Relaxed structures: P63/mmc Tl(10-10) on I4/mmm NbGa3(112)

3 cells of Tl(10-10) on 2 of NbGa3(112), with [0001] along [1-10]; the film is strained by −2.8% and −3.4% in the plane and +5.9% along its normal. The learned potential PET-MAD placed the film on the substrate, for up to three pairs of terminations. DFT then relaxed up to 6 Å on each side of the interface, with the rest of the substrate held and the rest of the film rigid, and the same atoms of each slab alone.

The interface (Ga36Nb12Tl24), relaxed in r2SCAN+rVV10:
72
Lattice="0 5.3442 0 -10.2017 0 0 0 0 38.4" pbc="T T F"
Ga -6.988 5.339 6.726
Ga -1.887 5.339 6.726
Ga -9.544 1.387 7.08
Ga -4.443 1.387 7.08
Ga -9.546 3.962 7.086
Ga -4.445 3.962 7.086
Nb -6.966 2.669 7.249
Nb -1.865 2.669 7.249
Ga -8.13 1.311 9.361
Ga -3.029 1.311 9.361
Ga -5.509 2.669 9.398
Ga -0.408 2.669 9.398
Ga -8.128 4.025 9.364
Ga -3.027 4.025 9.364
Nb -5.602 5.342 9.385
Nb -0.501 5.342 9.385
Ga -9.3 0 11.674
Ga -4.199 0 11.674
Ga -6.75 1.336 11.674
Ga -1.649 1.336 11.674
Nb -9.3 2.672 11.674
Nb -4.199 2.672 11.674
Ga -6.75 4.008 11.674
Ga -1.649 4.008 11.674
Ga -0.275 3.999 13.938
Nb -7.912 5.333 13.942
Nb -2.821 5.337 13.937
Ga -5.359 1.325 13.969
Ga -0.264 1.326 13.956
Ga -7.912 2.66 13.981
Ga -2.834 2.664 13.989
Ga -5.363 4.004 13.955
Nb -1.42 2.672 16.233
Ga -9.129 3.997 16.197
Ga -1.535 0.008 16.253
Ga -9.096 1.339 16.251
Ga -3.998 1.339 16.299
Nb -6.525 2.659 16.26
Ga -4.014 3.987 16.269
Ga -6.598 5.334 16.264
Ga -7.772 3.977 18.408
Nb -0.075 5.323 18.405
Ga -2.566 4.005 18.483
Nb -5.2 5.292 18.468
Ga -7.719 1.265 18.589
Ga -2.598 1.278 18.627
Ga -0.086 2.618 18.793
Ga -5.22 2.597 18.885
Tl -3.78 4.347 21.097
Tl -7.075 4.373 21.113
Tl -0.44 4.376 21.155
Tl -8.895 1.686 21.799
Tl -5.493 1.624 21.934
Tl -2.058 1.739 22.004
Tl -8.334 4.397 24.148
Tl -4.91 4.376 24.181
Tl -1.515 4.396 24.206
Tl -10.029 1.724 25.245
Tl -6.637 1.718 25.249
Tl -3.236 1.71 25.288
Tl -10.14 4.382 27.272
Tl -6.739 4.382 27.272
Tl -3.338 4.382 27.272
Tl -8.426 1.709 28.517
Tl -5.025 1.709 28.517
Tl -1.624 1.709 28.517
Tl -8.439 4.383 30.472
Tl -5.039 4.383 30.472
Tl -1.638 4.383 30.472
Tl -10.134 1.71 31.701
Tl -6.733 1.71 31.701
Tl -3.332 1.71 31.701

The strained slab of P63/mmc Tl(10-10) alone (Tl24), relaxed in r2SCAN+rVV10:
24
Lattice="0 5.3442 0 -10.2017 0 0 0 0 24" pbc="T T F"
Tl -9.177 4.339 6.759
Tl -5.777 4.339 6.759
Tl -2.376 4.339 6.758
Tl -7.5 1.667 7.795
Tl -4.099 1.666 7.796
Tl -0.7 1.666 7.799
Tl -7.425 4.338 9.801
Tl -4.023 4.337 9.801
Tl -0.623 4.337 9.802
Tl -9.139 1.664 10.984
Tl -5.739 1.664 10.982
Tl -2.339 1.664 10.985
Tl -7.461 4.332 13.012
Tl -4.061 4.332 13.012
Tl -0.66 4.332 13.012
Tl -9.148 1.66 14.257
Tl -5.747 1.66 14.257
Tl -2.347 1.66 14.257
Tl -9.161 4.333 16.212
Tl -5.761 4.333 16.212
Tl -2.36 4.333 16.212
Tl -7.455 1.661 17.442
Tl -4.055 1.661 17.442
Tl -0.654 1.661 17.442
